Relaxed structures: Cmcm HfGe2(010) on F-43m SiC(110)

6 cells of HfGe2(010) on 6 of SiC(110), with [100] along [1-1-1]; the film is strained by −0.3% and −4.8% in the plane and +2.7% along its normal. The learned potential PET-MAD placed the film on the substrate, for up to three pairs of terminations. DFT then relaxed up to 6 Å on each side of the interface, with the rest of the substrate held and the rest of the film rigid, and the same atoms of each slab alone.

The strained slab of Cmcm HfGe2(010) alone (48 Ge and 24 Hf atoms), relaxed in r2SCAN+rVV10:
72
Lattice="6.1523 4.3503 0 -6.1523 8.7007 0 0 0 26.88" pbc="T T F"
Ge 3.473 5.72 6.315
Ge -1.534 6.276 6.75
Ge -3.824 9.515 6.749
Hf -0.27 1.007 7.474
Hf 3.012 3.328 7.474
Hf -2.218 3.762 7.474
Hf 1.064 6.082 7.474
Hf -4 6.961 7.694
Hf -1.359 8.829 7.694
Ge 0.397 3.545 8.042
Ge 1.385 8.673 8.007
Ge -0.591 11.467 8.007
Ge 1.583 1.868 9.439
Ge -0.788 5.221 9.44
Ge 4.396 4.415 9.619
Ge 2.55 7.025 9.619
Ge -2.679 7.895 9.749
Ge 0.397 10.07 9.864
Hf -1.017 2.545 10.515
Hf 1.811 4.545 10.515
Hf -3.234 5.284 10.583
Hf -0.032 7.548 10.583
Hf -5.326 8.242 10.583
Hf -2.124 10.506 10.583
Ge 0.398 3.545 12.723
Ge 3.474 5.721 12.723
Ge -1.653 6.446 12.723
Ge 1.423 8.621 12.723
Ge -3.704 9.346 12.723
Ge -0.627 11.521 12.723
Ge -0.116 1.006 12.757
Ge 2.96 3.181 12.757
Ge -2.167 3.906 12.757
Ge 0.909 6.081 12.757
Ge -4.218 6.806 12.757
Ge -1.142 8.981 12.757
Hf 1.421 2.095 14.921
Hf 4.497 4.27 14.921
Hf -0.63 4.995 14.921
Hf 2.446 7.17 14.921
Hf -2.681 7.895 14.921
Hf 0.395 10.07 14.921
Ge -1.143 2.456 15.685
Ge 1.933 4.631 15.685
Ge -3.194 5.356 15.685
Ge -0.118 7.532 15.685
Ge -5.245 8.257 15.685
Ge -2.169 10.432 15.685
Ge -0.117 1.008 17.556
Ge 2.959 3.183 17.556
Ge -2.168 3.908 17.556
Ge 0.908 6.083 17.556
Ge -4.219 6.808 17.556
Ge -1.142 8.984 17.556
Hf 0.396 3.545 18.013
Hf 3.472 5.72 18.013
Hf -1.655 6.445 18.013
Hf 1.421 8.62 18.013
Hf -3.706 9.345 18.013
Hf -0.629 11.521 18.013
Ge 1.42 2.103 20.34
Ge -1.142 2.463 20.321
Ge 4.497 4.278 20.34
Ge 1.934 4.638 20.321
Ge -0.63 5.003 20.34
Ge -3.193 5.363 20.321
Ge 2.446 7.178 20.34
Ge -0.117 7.538 20.321
Ge -2.681 7.903 20.34
Ge -5.244 8.264 20.321
Ge 0.395 10.078 20.34
Ge -2.168 10.439 20.321

The interface (72 C, 48 Ge, 24 Hf and 72 Si atoms), relaxed in r2SCAN+rVV10:
216
Lattice="6.1523 4.3503 0 -6.1523 8.7007 0 0 0 46.08" pbc="T T F"
C -0.002 1.129 7.115
C -3.079 5.479 7.115
C -0.002 5.479 7.115
C 3.074 5.479 7.115
C -3.079 9.83 7.115
C -0.002 9.83 7.115
Si 1.534 1.952 7.352
Si -1.542 6.303 7.352
Si 1.534 6.303 7.352
Si 4.61 6.303 7.352
Si -1.542 10.653 7.352
Si 1.534 10.653 7.352
Si -0.001 0.003 8.584
C -1.54 3.291 8.621
C 1.536 3.291 8.621
C 4.612 3.291 8.621
Si -3.077 4.353 8.584
Si -0.001 4.353 8.584
Si 3.075 4.353 8.584
C -4.616 7.641 8.621
C -1.54 7.641 8.621
C 1.536 7.641 8.621
Si -3.077 8.703 8.584
Si -0.001 8.703 8.584
C -0.002 1.084 10.166
Si 1.537 2.173 10.192
C -3.078 5.435 10.166
C -0.002 5.435 10.166
C 3.075 5.435 10.166
Si -1.539 6.523 10.192
Si 1.537 6.523 10.192
Si 4.613 6.523 10.192
C -3.078 9.785 10.166
C -0.002 9.785 10.166
Si -1.539 10.873 10.192
Si 1.537 10.873 10.192
Si -0.001 0.002 11.706
C -1.54 3.267 11.71
C 1.536 3.267 11.71
C 4.613 3.267 11.71
Si -3.077 4.353 11.706
Si -0.001 4.353 11.706
Si 3.075 4.353 11.706
C -4.616 7.617 11.71
C -1.54 7.617 11.71
C 1.536 7.617 11.71
Si -3.077 8.703 11.706
Si -0.001 8.703 11.706
C 0 1.088 13.245
Si -1.538 2.175 13.245
Si 1.538 2.175 13.245
C -3.076 5.438 13.245
C 0 5.438 13.245
C 3.076 5.438 13.245
Si -4.614 6.526 13.245
Si -1.538 6.525 13.245
Si 1.538 6.525 13.245
C -3.076 9.788 13.245
C 0 9.788 13.245
Si -1.538 10.876 13.245
Si 0 0 14.783
C -1.538 3.263 14.783
C 1.538 3.263 14.783
C 4.614 3.263 14.783
Si -3.076 4.35 14.783
Si 0 4.35 14.783
Si 3.076 4.35 14.783
C -4.614 7.613 14.783
C -1.538 7.613 14.783
C 1.538 7.613 14.783
Si -3.076 8.701 14.783
Si 0 8.701 14.783
C 0 1.088 16.321
Si -1.538 2.175 16.321
Si 1.538 2.175 16.321
C -3.076 5.438 16.321
C 0 5.438 16.321
C 3.076 5.438 16.321
Si -4.614 6.526 16.321
Si -1.538 6.525 16.321
Si 1.538 6.525 16.321
C -3.076 9.788 16.321
C 0 9.788 16.321
Si -1.538 10.876 16.321
Si 0 0 17.859
C -1.538 3.263 17.859
C 1.538 3.263 17.859
C 4.614 3.263 17.859
Si -3.076 4.35 17.859
Si 0 4.35 17.859
Si 3.076 4.35 17.859
C -4.614 7.613 17.859
C -1.538 7.613 17.859
C 1.538 7.613 17.859
Si -3.076 8.701 17.859
Si 0 8.701 17.859
C 0.001 1.086 19.406
Si 1.543 2.176 19.413
C -3.078 5.442 19.397
C -0.002 5.44 19.367
C 3.077 5.429 19.4
Si -4.614 6.533 19.404
Si -1.545 6.529 19.381
Si 1.538 6.52 19.381
Si 4.611 6.519 19.398
C -3.077 9.794 19.414
C 0.001 9.793 19.404
Si -1.534 10.881 19.414
C -1.539 3.262 20.931
Si 0.003 4.331 20.875
Si 3.096 4.342 20.942
C -1.564 7.631 20.905
C 1.534 7.617 20.905
Si -0.01 8.695 20.934
Si 3.069 8.69 20.921
Si 0.009 0.012 20.955
C 1.554 3.261 20.969
C -4.618 7.615 20.957
Si -3.093 8.719 20.963
C -1.524 11.954 20.981
C -0.012 5.468 22.312
C 3.104 5.468 22.445
Si -1.559 6.504 22.387
Si 1.536 6.489 22.399
C 0.017 1.147 22.487
Si -1.524 2.197 22.495
C -3.104 5.421 22.468
C -0.006 9.763 22.503
Si 1.518 10.846 22.489
Si 1.549 2.233 22.578
C -3.08 9.795 22.569
Si -1.531 10.863 22.553
Si -0.085 4.482 23.843
C -1.508 7.526 23.92
C 1.523 7.488 23.933
Si 0.033 0.032 23.966
C -1.53 3.338 23.982
C 4.62 3.326 24.041
Si 3.134 4.45 24
C -4.654 7.59 23.976
Si -3.06 8.569 24.035
Si 0.008 8.583 23.974
Si 3.01 8.61 23.958
C 1.514 3.51 24.066
Ge -0.997 6.153 25.351
Ge 1.404 6.659 25.888
Ge 1.032 11.47 25.947
Ge -1.231 3.16 26.002
Ge -1.564 11.458 26.012
Ge 1.341 3.297 26.068
Ge 0.38 0.985 26.173
Ge 3.695 5.322 26.264
Ge 2.555 8.888 26.316
Ge -0.102 9.15 26.316
Ge -2.912 9.4 26.277
Ge -2.843 6.839 26.782
Hf 0.319 4.99 28.036
Hf 3.349 7.161 28.285
Hf 2.321 2.1 28.38
Hf 5.33 4.312 28.376
Hf 1.416 10.066 28.6
Hf -1.715 8.043 28.713
Ge -0.243 2.51 29.13
Ge 0.826 7.483 29.11
Ge 2.767 4.637 29.168
Ge -2.13 5.378 29.184
Ge -4.363 8.294 29.174
Ge -1.202 10.552 29.165
Ge 0.83 1.048 30.971
Ge 3.906 3.223 30.971
Ge -1.22 3.948 30.971
Ge 1.856 6.124 30.971
Ge -3.271 6.849 30.971
Ge -0.195 9.024 30.971
Hf 1.343 3.585 31.738
Hf 4.419 5.76 31.738
Hf -0.707 6.485 31.738
Hf 2.369 8.66 31.738
Hf -2.758 9.385 31.738
Hf 0.318 11.561 31.738
Ge 2.366 2.132 33.935
Ge -0.196 2.496 33.901
Ge 5.442 4.307 33.935
Ge 2.88 4.671 33.901
Ge 0.315 5.032 33.935
Ge -2.247 5.396 33.901
Ge 3.391 7.207 33.935
Ge 0.829 7.572 33.901
Ge -1.736 7.932 33.935
Ge -4.298 8.297 33.901
Ge 1.34 10.107 33.935
Ge -1.222 10.472 33.901
Hf 0.827 1.045 36.07
Hf 3.903 3.22 36.07
Hf -1.224 3.945 36.07
Hf 1.852 6.121 36.07
Hf -3.275 6.846 36.07
Hf -0.199 9.021 36.07
Ge 1.34 3.582 36.94
Ge 4.416 5.757 36.94
Ge -0.711 6.482 36.94
Ge 2.365 8.657 36.94
Ge -2.761 9.382 36.94
Ge 0.315 11.557 36.94
Hf -0.197 2.493 38.903
Hf 2.879 4.669 38.903
Hf -2.248 5.394 38.903
Hf 0.829 7.569 38.903
Hf -4.298 8.294 38.903
Hf -1.222 10.469 38.903
Ge 2.367 2.13 39.055
Ge 5.443 4.305 39.055
Ge 0.316 5.03 39.055
Ge 3.392 7.206 39.055
Ge -1.735 7.931 39.055
Ge 1.341 10.106 39.055

The strained slab of Cmcm HfGe2(010) alone (48 Ge and 24 Hf atoms), relaxed in r2SCAN+rVV10:
72
Lattice="6.1523 4.3503 0 -6.1523 8.7007 0 0 0 25.92" pbc="T T F"
Ge 0.812 1.045 6.446
Ge 3.889 3.22 6.447
Ge -1.239 3.947 6.44
Ge 1.836 6.121 6.442
Ge -3.29 6.846 6.444
Ge -0.214 9.022 6.445
Ge 1.324 3.584 6.578
Ge 4.401 5.758 6.573
Ge -0.726 6.484 6.58
Ge 2.348 8.661 6.575
Ge -2.777 9.384 6.568
Ge 0.299 11.559 6.576
Hf 2.349 2.133 8.899
Hf 5.425 4.308 8.901
Hf 0.298 5.033 8.901
Hf 3.374 7.208 8.898
Hf -1.753 7.933 8.899
Hf 1.324 10.109 8.9
Ge -0.214 2.495 9.373
Ge 2.862 4.671 9.373
Ge -2.265 5.395 9.373
Ge 0.811 7.571 9.374
Ge -4.316 8.296 9.373
Ge -1.24 10.471 9.373
Ge 0.811 1.046 11.245
Ge 3.887 3.221 11.245
Ge -1.24 3.946 11.245
Ge 1.836 6.122 11.245
Ge -3.291 6.847 11.245
Ge -0.215 9.022 11.245
Hf 1.324 3.583 12.012
Hf 4.4 5.758 12.012
Hf -0.727 6.483 12.012
Hf 2.349 8.658 12.012
Hf -2.778 9.383 12.012
Hf 0.298 11.559 12.012
Ge 2.346 2.13 14.209
Ge -0.216 2.494 14.175
Ge 5.422 4.305 14.209
Ge 2.86 4.669 14.175
Ge 0.295 5.03 14.209
Ge -2.267 5.394 14.175
Ge 3.372 7.205 14.209
Ge 0.81 7.57 14.175
Ge -1.755 7.93 14.209
Ge -4.317 8.295 14.175
Ge 1.321 10.105 14.209
Ge -1.241 10.47 14.175
Hf 0.807 1.043 16.344
Hf 3.883 3.218 16.344
Hf -1.243 3.943 16.344
Hf 1.833 6.119 16.344
Hf -3.294 6.844 16.344
Hf -0.218 9.019 16.344
Ge 1.321 3.58 17.214
Ge 4.397 5.755 17.214
Ge -0.73 6.48 17.214
Ge 2.346 8.655 17.214
Ge -2.781 9.38 17.214
Ge 0.295 11.555 17.214
Hf -0.216 2.491 19.177
Hf 2.86 4.667 19.177
Hf -2.267 5.392 19.177
Hf 0.809 7.567 19.177
Hf -4.318 8.292 19.177
Hf -1.242 10.467 19.177
Ge 2.347 2.128 19.329
Ge 5.424 4.303 19.329
Ge 0.296 5.028 19.329
Ge 3.373 7.204 19.329
Ge -1.754 7.929 19.329
Ge 1.322 10.104 19.329
